Cs2SnBrCl3I2 (Aem2)

This crystal was built from Cs2SnBr4I2 (Immm; itself a constructed crystal) by replacing 75% of the Br by Cl in an ordered pattern, then rearranging the Br and I atoms into a pattern of space group Aem2.

The geometry is from HSE06 (VASP, 450 eV cutoff) under symmetry constraints. Single-point runs followed with G0W0@HSE06 (VASP). Values from r2SCAN (VASP) follow a separate relaxation.

Computing times, on virtual CPUs of a shared AMD EPYC server
Method | k-points | One run
HSE06 (VASP) | 2×2×2 | 7.5 min on 16 CPUs
r2SCAN (VASP) | 3×3×2 | 4.1 min on 6 CPUs
PBE0-1/3 (VASP) | 2×2×1 | 5.7 min on 4 CPUs
G0W0@HSE06 (VASP) | 1×1×1 | 28 min on 8 CPUs
evGW0@r2SCAN (VASP) | 2×2×1 | 28 min on 16 CPUs
One run is the wall time to compute the 18-atom cell from scratch, at fixed geometry with those k-points, plus any analysis of its bands, orbitals and charges, which differs between methods. Semilocal runs correct the energies, forces and stresses of HSE06 (VASP) for a coarse k-mesh, and a single run's time leaves them out.

The G0W0@HSE06 gap is rough, as its basis and k-mesh aren't fully converged. Spin-orbit coupling is left out of the properties listed below, though the crystal holds I. The formation energy's elemental references include the Br2 molecule and the I2 molecule. The HSE06 k-mesh is coarse, which can put its gap about 0.05 eV off.

Property | Method and value
Band gap (eV) | HSE06 gives 2.19, G0W0@HSE06 gives 3.49, r2SCAN gives 1.36
Formation energy (eV/atom) | HSE06 gives −1.396, r2SCAN gives −1.543
Volume per atom (Å³) | HSE06 gives 39.94, r2SCAN gives 38.34
Harmonic-mean electron mass (m_e) | r2SCAN gives 0.439

In HSE06 the gap is direct in this ordered cell; the valence edge is mainly I p; the conduction edge is mainly Sn s and Cl p. The self-consistent evGW0@r2SCAN in the program VASP gives a band gap of 3.74 eV.

At 0 K, the machine-learned potential PET-OMat-S finds a vibration that is very soft or unstable. In HSE06 another ordering, of space group Fmm2, lies 2 meV/atom lower.

The crystal is orthorhombic, Aem2 (No. 39), with a = 11.265 Å, b = 11.304 Å, c = 11.290 Å. Its sites are I 4c (0.2444, 1/4, 0.4970), 4c (0.4961, 1/4, 0.2468); Cl 4c (0.2434, 1/4, 0.0282), 8d (0.2434, 0.0319, 0.2442); Sn 4c (0.2430, 1/4, 0.2450); Br 4c (0.0115, 1/4, 0.2468); Cs 4a (0, 0, 0.4992), 4b (1/2, 0, 0.4985).